Relaxed point defects in PoTeBe2 (Pna21)

Each is one defect in a periodic cell, named by the atoms that it adds and removes. Nearby atoms may have rearranged, and its site needn't be the most stable one. Unless it was free, the lattice is the bulk crystal's, which may come from another functional.

One interstitial H atom (Be24HPo12Te12, charge +1), loosely relaxed in r2SCAN:
49
Lattice="-7.0255 0 6.7028 0 -8.1233 6.7028 7.0255 8.1233 6.7028" pbc="T T T"
Po -0.595 -1.03 3.333
Be 0.627 1.041 4.133
Be 0.562 -3.113 4.213
Be -2.962 -1.003 4.208
Po 0.259 -7.106 6.584
Te 0.576 -3.033 6.681
Te -2.908 -1.088 6.68
Po 0.587 1.008 6.678
Po 4.092 3.033 6.678
H -5.061 0.376 6.951
Be -4.149 -3.008 7.516
Be -0.589 -1.051 7.514
Be 2.842 5.08 7.496
Be 6.281 6.953 7.516
Be 2.958 0.962 7.57
Be -0.564 3.086 7.578
Be -0.577 -4.897 7.664
Be -3.818 0.962 7.672
Po -4.1 -3.067 10.044
Po 2.916 -3.07 10.04
Po -0.58 -1.019 10.046
Te 2.945 1.004 10.034
Te -0.569 3.032 10.034
Te 6.448 3.053 10.006
Po 2.919 5.049 10.039
Te -4.09 -7.125 10.055
Te -0.57 -5.081 10.073
Te -4.074 1.005 10.062
Be -2.89 -5.148 10.838
Be 0.641 1.054 10.838
Be -2.869 2.993 10.846
Be 4.148 2.973 10.816
Be 0.565 -3.097 10.944
Be -2.941 -0.998 10.931
Be 4.053 -0.994 10.914
Be 0.56 5.009 10.913
Po -2.942 -5.075 13.381
Te 0.542 -3.061 13.395
Te 4.008 -1.069 13.385
Te -2.958 -1.036 13.385
Po 0.578 1.007 13.381
Po 4.127 3.001 13.384
Te 0.572 5.067 13.377
Be -4.149 -2.991 14.214
Be -0.647 -1.066 14.172
Be -0.569 3.089 14.249
Be 2.93 0.94 14.286
Po -0.611 -1.049 16.713
Be 0.596 1.036 17.406

One interstitial H atom (Be24HPo12Te12, charge -1), loosely relaxed in r2SCAN:
49
Lattice="-7.0255 0 6.7028 0 -8.1233 6.7028 7.0255 8.1233 6.7028" pbc="T T T"
Po -0.548 -1.014 3.321
Be 0.585 -3.111 4.169
Be -2.906 -0.997 4.215
Be 0.707 1.058 4.192
Te 0.714 -3.064 6.594
Te -3.012 -1.08 6.663
Po 0.582 0.961 6.698
Po 4.113 3.025 6.675
Be -4.246 -3.028 7.432
Be 2.92 0.97 7.53
Be -0.467 3.053 7.541
Be 2.919 5.118 7.489
Be 6.438 7.092 7.461
Be -4.094 0.935 7.554
Be -1.022 -1.909 7.797
Be -0.939 -4.275 7.862
H -1.609 -3.096 8.332
Te -4.04 -7.12 10.048
Po -4.074 -3.072 10.01
Po 2.953 -3.068 10.048
Te -4.031 0.99 10.033
Te 2.981 1.003 10.017
Te -0.526 3.027 10.025
Te 6.491 3.01 10.037
Po 2.961 5.055 10.029
Te -0.52 -5.077 10.114
Po -0.535 -1.021 10.095
Be 0.689 1.065 10.835
Be -2.837 2.97 10.832
Be 4.181 2.973 10.826
Be -2.837 -5.137 10.872
Be -2.912 -1.002 10.942
Be 4.102 -0.987 10.926
Be 0.582 5.006 10.917
Be 0.587 -3.098 10.999
Po -6.447 -7.085 13.415
Po -2.87 -5.109 13.409
Te 0.605 -3.042 13.433
Te -2.913 -1.033 13.402
Te 4.101 -1.027 13.39
Po 0.609 0.995 13.389
Po 4.036 3.036 13.358
Te 0.496 5.047 13.373
Be -4.064 -3.026 14.208
Be -0.605 -1.064 14.202
Be 2.971 0.952 14.29
Be -0.566 3.067 14.277
Po -0.557 -1.023 16.746
Be 0.687 1.019 17.616

One interstitial H atom (Be24HPo12Te12, atomic moments summing to 0.6 μB), loosely relaxed in r2SCAN:
49
Lattice="-7.0255 0 6.7028 0 -8.1233 6.7028 7.0255 8.1233 6.7028" pbc="T T T"
Po -0.577 -1.019 3.305
Be 0.677 1.038 4.096
Be 0.574 -3.107 4.206
Be -2.931 -0.985 4.228
Po 0.08 -7.099 6.495
Te 0.605 -3.101 6.671
Te -2.829 -1.102 6.684
Po 0.607 0.985 6.659
Po 4.095 3.04 6.694
H -5.059 0.683 7.287
Be -4.184 -2.958 7.498
Be -0.547 -1.117 7.48
Be 2.823 5.086 7.494
Be 6.25 7.015 7.475
Be -0.657 -4.972 7.577
Be 2.967 0.949 7.563
Be -0.555 3.064 7.564
Be -3.752 0.883 7.692
Te -0.563 -5.106 10.023
Po -4.086 -3.064 10.036
Po 2.929 -3.096 10.032
Po -0.556 -1.043 10.033
Te 2.958 1.003 10.031
Te -0.543 3.026 10.035
Te 6.437 3.068 9.996
Po 2.922 5.073 10.035
Te -4.104 -7.124 10.067
Te -4.001 0.996 10.094
Be -2.873 -5.158 10.841
Be 0.652 1.037 10.836
Be 4.135 2.993 10.834
Be 0.57 -3.13 10.919
Be -2.916 -1.008 10.949
Be 4.049 -1.006 10.918
Be -2.839 2.98 10.867
Be 0.564 5.022 10.912
Po -2.904 -5.123 13.386
Te 0.541 -3.087 13.378
Te -2.952 -1.066 13.398
Te 3.961 -1.066 13.388
Po 0.546 1.008 13.381
Po 3.999 3.073 13.391
Te 0.54 5.116 13.369
Be -4.123 -3.059 14.197
Be -0.648 -1.091 14.166
Be -0.57 3.124 14.249
Be 2.9 0.962 14.293
Po -0.619 -1.052 16.697
Be 0.562 1.047 17.441
